Relaxed structures: F-43m InP(100) on Pnma SrZrO3(010)

2 cells of InP(100) on 1 of SrZrO3(010), with [001] along [001]; the film is strained by −1.0% and −1.8% in the plane and +1.7% along its normal. The learned potential PET-MAD placed the film on the substrate, for up to three pairs of terminations. DFT then relaxed up to 6 Å on each side of the interface, with the rest of the substrate held and the rest of the film rigid, and the same atoms of each slab alone.

The interface (16 In, 30 O, 16 P, 10 Sr and 10 Zr atoms), relaxed in r2SCAN+rVV10:
82
Lattice="5.782 0 0 0 5.8258 0 0 0 56" pbc="T T F"
O 3.272 2.736 6.715
O 5.402 5.648 6.714
Sr 3.007 0.238 6.859
Sr 5.671 3.154 6.863
O 1.163 1.737 8.461
O 1.73 4.651 8.46
Zr 0.014 0.02 8.715
Zr 2.879 2.931 8.715
O 4.058 1.171 9.016
O 4.616 4.085 9.017
O 0.414 0.118 10.811
Sr 5.761 2.729 10.826
O 2.478 3.032 10.812
Sr 2.914 5.641 10.825
O 4.118 1.238 12.537
O 4.555 4.151 12.537
Zr 0 0 12.849
Zr 2.891 2.913 12.849
O 1.227 1.675 13.162
O 1.664 4.588 13.162
Sr 2.855 0.178 14.9
O 3.312 2.806 14.9
Sr 0.036 3.091 14.9
O 5.361 5.718 14.9
O 1.227 1.675 16.638
O 1.664 4.588 16.638
Zr 0 0 16.951
Zr 2.891 2.913 16.951
O 4.118 1.238 17.264
O 4.555 4.151 17.264
O 0.42 0.107 19.002
Sr 5.746 2.735 19.002
O 2.47 3.02 19.002
Sr 2.927 5.648 19.002
O 4.547 4.162 20.7
O 4.124 1.245 20.803
Zr 2.876 2.901 21.04
Zr 0.017 5.798 21.038
O 1.682 4.609 21.283
O 1.222 1.682 21.379
O 3.271 3.08 23.094
O 5.416 5.618 23.099
Sr 2.906 5.822 23.139
Sr 0.001 3.015 23.164
O 1.447 1.48 24.651
O 1.476 4.397 24.849
Zr 0.042 0.07 25.067
O 4.342 1.46 25.07
Zr 2.87 2.879 25.067
O 4.367 4.364 25.45
In 4.36 4.37 27.558
P 0.266 0.235 28.04
P 2.661 2.69 28.041
In 4.354 1.461 29.562
In 1.465 4.376 29.589
P 2.925 -0.001 31.081
P 0.002 2.925 31.08
In 1.464 1.462 32.574
In 4.355 4.375 32.574
P 0.018 0.006 34.07
P 2.909 2.919 34.07
In 4.355 1.462 35.566
In 1.464 4.375 35.566
P 2.909 0.006 37.062
P 0.018 2.919 37.062
In 1.464 1.462 38.557
In 4.355 4.375 38.557
P 0.018 0.006 40.053
P 2.909 2.919 40.053
In 4.355 1.462 41.549
In 1.464 4.375 41.549
P 2.909 0.006 43.045
P 0.018 2.919 43.045
In 1.464 1.462 44.541
In 4.355 4.375 44.541
P 0.025 0.011 46.027
P 2.901 2.916 46.024
In 4.353 1.464 47.531
In 1.466 4.375 47.54
P 5.567 3.15 49.108
P 3.146 5.602 49.11
In 1.456 1.456 49.344

The strained slab of F-43m InP(100) alone (16 In and 16 P atoms), relaxed in r2SCAN+rVV10:
32
Lattice="5.782 0 0 0 5.8258 0 0 0 35.84" pbc="T T F"
In 4.358 4.371 7.085
P 0.249 0.224 7.356
P 2.684 2.692 7.355
In 4.356 1.458 8.936
In 1.466 4.37 8.944
P 0.016 2.915 10.448
P 2.918 5.823 10.449
In 1.466 1.456 11.94
In 4.357 4.369 11.94
P 2.912 2.912 13.436
P 0.021 5.825 13.436
In 4.357 1.456 14.932
In 1.466 4.369 14.932
P 0.021 2.912 16.428
P 2.912 5.825 16.428
In 1.466 1.456 17.924
In 4.357 4.369 17.924
P 2.912 2.912 19.42
P 0.021 5.825 19.42
In 4.357 1.456 20.916
In 1.466 4.369 20.916
P 0.021 2.912 22.412
P 2.912 5.825 22.412
In 1.466 1.456 23.907
In 4.357 4.369 23.907
P 0.027 0.004 25.393
P 2.904 2.91 25.39
In 4.355 1.458 26.898
In 1.468 4.368 26.906
P 5.57 3.143 28.475
P 3.148 5.596 28.477
In 1.458 1.449 28.711

The interface (16 In, 30 O, 16 P, 10 Sr and 10 Zr atoms), relaxed in r2SCAN+rVV10:
82
Lattice="5.782 0 0 0 5.8258 0 0 0 56" pbc="T T F"
O 4.189 1.306 6.671
O 4.484 4.22 6.666
Zr 5.714 0.023 6.943
Zr 2.957 2.938 6.943
O 1.35 1.535 7.166
O 1.542 4.449 7.168
Sr 2.829 0.134 8.787
Sr 0.061 3.045 8.785
O 3.302 2.832 8.897
O 5.373 5.742 8.897
O 1.225 1.672 10.623
O 1.665 4.585 10.625
Zr 2.884 2.901 10.955
Zr 0.005 5.813 10.956
O 4.118 1.238 11.254
O 4.555 4.151 11.254
O 0.42 0.107 12.992
Sr 5.746 2.735 12.992
O 2.47 3.02 12.992
Sr 2.927 5.648 12.992
O 4.118 1.238 14.73
O 4.555 4.151 14.73
Zr 0 0 15.043
Zr 2.891 2.913 15.043
O 1.227 1.675 15.356
O 1.664 4.588 15.356
Sr 2.855 0.178 17.093
O 3.312 2.806 17.093
Sr 0.036 3.091 17.093
O 5.361 5.718 17.093
O 1.227 1.675 18.831
O 1.664 4.588 18.831
Zr 0 0 19.144
Zr 2.891 2.913 19.144
O 4.118 1.238 19.457
O 4.555 4.151 19.457
O 0.427 0.098 21.202
Sr 5.758 2.743 21.184
O 2.478 3.026 21.183
Sr 2.917 5.631 21.163
O 4.083 1.174 22.895
O 4.589 4.134 22.985
Zr 5.769 0.029 23.227
Zr 2.893 2.92 23.289
O 1.175 1.709 23.541
O 1.667 4.607 23.571
Sr 2.815 0.249 25.183
O 3.386 2.624 25.193
Sr 5.725 3.156 25.192
O 5.468 5.755 25.363
In 5.294 0.384 27.445
P 1.054 2.181 28.035
P 3.465 4.703 28.062
In 2.304 0.53 29.636
In 5.151 3.412 29.58
P 3.713 2.006 31.122
P 0.787 4.912 31.094
In 5.141 0.545 32.599
In 2.25 3.458 32.599
P 0.804 2.001 34.095
P 3.695 4.914 34.095
In 2.25 0.545 35.591
In 5.141 3.458 35.591
P 3.695 2.001 37.087
P 0.804 4.914 37.087
In 5.141 0.545 38.583
In 2.25 3.458 38.583
P 0.804 2.001 40.079
P 3.695 4.914 40.079
In 2.25 0.545 41.575
In 5.141 3.458 41.575
P 3.695 2.001 43.07
P 0.804 4.914 43.07
In 5.141 0.545 44.566
In 2.25 3.458 44.566
P 3.687 4.912 46.049
P 0.81 2.006 46.052
In 2.251 0.544 47.565
In 5.138 3.46 47.556
P 3.932 1.772 49.135
P 0.571 5.145 49.134
In 2.242 3.451 49.37

The interface (16 In, 30 O, 16 P, 10 Sr and 10 Zr atoms), relaxed in r2SCAN+rVV10:
82
Lattice="5.782 0 0 0 5.8258 0 0 0 57.6" pbc="T T F"
O 4.189 1.306 6.604
O 4.484 4.22 6.598
Zr 5.714 0.023 6.876
Zr 2.957 2.938 6.876
O 1.35 1.535 7.099
O 1.542 4.449 7.1
Sr 2.829 0.134 8.719
Sr 0.061 3.045 8.718
O 3.302 2.832 8.829
O 5.373 5.742 8.829
O 1.225 1.672 10.556
O 1.665 4.585 10.557
Zr 2.884 2.901 10.887
Zr 0.005 5.813 10.888
O 4.118 1.238 11.187
O 4.555 4.151 11.187
O 0.42 0.107 12.924
Sr 5.746 2.735 12.924
O 2.47 3.02 12.924
Sr 2.927 5.648 12.924
O 4.118 1.238 14.662
O 4.555 4.151 14.662
Zr 0 0 14.975
Zr 2.891 2.913 14.975
O 1.227 1.675 15.288
O 1.664 4.588 15.288
Sr 2.855 0.178 17.026
O 3.312 2.806 17.026
Sr 0.036 3.091 17.026
O 5.361 5.718 17.026
O 1.227 1.675 18.764
O 1.664 4.588 18.764
Zr 0 0 19.077
Zr 2.891 2.913 19.077
O 4.118 1.238 19.39
O 4.555 4.151 19.39
O 0.447 0.099 21.133
Sr 5.747 2.736 21.122
O 2.458 3.027 21.116
Sr 2.934 5.626 21.109
O 4.11 1.196 22.816
O 4.569 4.151 22.87
Zr 5.779 0.005 23.125
Zr 2.895 2.919 23.241
O 1.186 1.665 23.538
O 1.645 4.597 23.567
O 3.408 2.67 25.125
Sr 2.847 0.271 25.218
Sr 5.765 3.118 25.216
O 5.287 5.655 25.286
P 0.115 0.365 26.788
In 1.634 4.127 28.183
In 4.011 1.721 28.317
P 2.639 0.108 29.729
P 5.619 3.077 29.73
In 1.214 1.567 31.238
In 4.139 4.511 31.224
P 5.574 0.118 32.733
P 2.683 3.031 32.733
In 4.128 1.575 34.229
In 1.237 4.488 34.229
P 2.683 0.118 35.725
P 5.574 3.031 35.725
In 1.237 1.575 37.221
In 4.128 4.488 37.221
P 5.574 0.118 38.717
P 2.683 3.031 38.717
In 4.128 1.575 40.213
In 1.237 4.488 40.213
P 2.683 0.118 41.708
P 5.574 3.031 41.708
In 1.237 1.575 43.204
In 4.128 4.488 43.204
P 5.574 0.118 44.7
P 2.683 3.031 44.7
In 4.142 1.558 46.193
In 1.225 4.506 46.197
P 2.681 0.125 47.714
P 5.576 3.027 47.707
In 3.809 4.164 49.141
In 1.561 1.9 49.158
P 2.66 3.071 50.984

The strained slab of F-43m InP(100) alone (16 In and 16 P atoms), relaxed in r2SCAN+rVV10:
32
Lattice="5.782 0 0 0 5.8258 0 0 0 38.4" pbc="T T F"
P 5.472 5.783 6.935
In 4.497 1.23 8.755
In 0.957 4.797 8.753
P 2.711 0.103 10.213
P 5.621 2.998 10.204
In 1.266 1.544 11.731
In 4.139 4.435 11.713
P 5.596 0.075 13.216
P 2.705 2.988 13.216
In 4.151 1.532 14.712
In 1.26 4.444 14.712
P 2.705 0.075 16.208
P 5.596 2.988 16.208
In 1.26 1.532 17.704
In 4.151 4.444 17.704
P 5.596 0.075 19.2
P 2.705 2.988 19.2
In 4.151 1.532 20.695
In 1.26 4.444 20.695
P 2.705 0.075 22.191
P 5.596 2.988 22.191
In 1.26 1.532 23.687
In 4.151 4.444 23.687
P 5.596 0.075 25.183
P 2.705 2.988 25.183
In 4.165 1.515 26.676
In 1.247 4.463 26.68
P 2.703 0.082 28.197
P 5.598 2.984 28.189
In 1.583 1.857 29.64
In 3.831 4.121 29.624
P 2.683 3.027 31.467
